Relaxed surfaces of AlSe16Sc12 (P-4m2)

Miller indices refer to the conventional cell with roughly a = 7.7 Å, c = 10.9 Å. A slab's termination, or an adsorbate's site, needn't be the most stable one. Unless it was free, the lattice is the bulk crystal's, which may come from another functional.

A (100) slab (2 Al, 24 Sc and 32 Se atoms), relaxed in r2SCAN with the first 22 atoms held:
58
Lattice="7.7101 0 0 0 10.8523 0 0 0 30.3844" pbc="T T F"
Sc 2 1.275 13.278
Sc 5.711 1.275 13.278
Se 1.908 4.044 13.278
Se 5.802 4.044 13.278
Sc 1.929 6.79 13.278
Sc 5.781 6.79 13.278
Se 1.927 9.478 13.278
Se 5.783 9.478 13.278
Sc 3.855 9.577 15.133
Se 0 1.375 15.16
Se 3.855 1.374 15.206
Sc 3.855 4.063 15.203
Se 0 6.823 15.197
Se 3.855 6.808 15.224
Sc 0 4.096 15.252
Al 0 0 17.133
Se 1.936 4.03 17.133
Se 5.774 4.03 17.133
Sc 1.881 6.756 17.133
Sc 5.83 6.756 17.133
Se 1.973 9.477 17.133
Se 5.738 9.477 17.133
Se 0 1.358 7.381
Se 0 6.447 7.463
Sc 0 3.812 7.967
Se 1.989 9.443 9.317
Se 5.721 9.443 9.317
Al 0 10.832 9.284
Se 2.004 4.13 9.503
Se 5.706 4.13 9.503
Sc 1.674 6.84 9.457
Sc 6.036 6.84 9.457
Se 3.855 1.375 11.342
Se 3.855 6.81 11.253
Sc 3.855 9.587 11.275
Se 0 1.331 11.394
Sc 0 4.019 11.365
Sc 3.855 4.028 11.389
Se 0 6.8 11.44
Se 3.855 1.358 18.872
Se 3.855 6.79 18.894
Sc 0 4.061 18.986
Sc 3.855 4.05 19.138
Se 0 6.781 19.141
Sc 3.855 9.528 19.125
Se 0 1.332 19.171
Sc 2.182 1.306 20.834
Sc 5.528 1.306 20.834
Sc 2.177 6.758 20.853
Sc 5.534 6.758 20.853
Se 1.777 4.025 21.014
Se 5.933 4.025 21.014
Se 1.825 9.466 20.998
Se 5.885 9.466 20.998
Sc 3.855 4.055 22.48
Sc 3.855 9.466 22.536
Se 3.855 1.33 23.008
Se 3.855 6.758 23.032

A (001) slab (1 Al, 12 Sc and 16 Se atoms), relaxed in r2SCAN with the first 14 atoms held:
29
Lattice="7.7101 0 0 0 7.7101 0 0 0 23.0978" pbc="T T F"
Se 1.936 0 10.243
Se 5.774 0 10.243
Sc 0 1.881 10.176
Sc 3.855 1.929 10.21
Se 1.908 3.855 10.228
Se 5.802 3.855 10.228
Sc 0 5.83 10.176
Sc 3.855 5.781 10.21
Se 3.855 1.927 12.898
Se 0 1.973 12.897
Se 0 5.738 12.897
Se 3.855 5.783 12.898
Sc 2 3.855 12.997
Sc 5.711 3.855 12.997
Se 0 1.923 7.29
Se 3.855 1.925 7.307
Se 0 5.788 7.29
Se 3.855 5.786 7.307
Sc 1.928 3.855 7.645
Sc 5.782 3.855 7.645
Sc 1.929 0 7.651
Sc 5.781 0 7.651
Al 0 0 14.45
Sc 3.855 1.955 15.452
Sc 3.855 5.755 15.452
Se 2.028 3.855 15.613
Se 5.682 3.855 15.613
Se 1.986 0 15.805
Se 5.725 0 15.805

A (001) slab (1 Al, 12 Sc and 16 Se atoms), relaxed in r2SCAN:
29
Lattice="7.7101 0 0 0 7.7101 0 0 0 23.0922" pbc="T T F"
Se 1.933 0 7.131
Se 5.778 0 7.131
Se 1.912 3.855 7.349
Se 5.798 3.855 7.349
Sc 0 1.859 7.641
Sc 0 5.851 7.641
Sc 3.855 1.918 7.696
Sc 3.855 5.792 7.696
Se 3.855 1.877 10.225
Se 0 1.988 10.209
Sc 2.049 3.855 10.219
Sc 5.661 3.855 10.219
Se 0 5.722 10.209
Se 3.855 5.833 10.225
Al 0 0 11.546
Se 1.988 0 12.883
Se 5.722 0 12.883
Sc 3.855 2.049 12.873
Se 1.877 3.855 12.867
Se 5.833 3.855 12.867
Sc 3.855 5.661 12.873
Sc 1.918 3.855 15.396
Sc 5.792 3.855 15.396
Sc 1.859 0 15.451
Sc 5.851 0 15.451
Se 3.855 1.912 15.743
Se 3.855 5.798 15.743
Se 0 1.933 15.961
Se 0 5.778 15.961
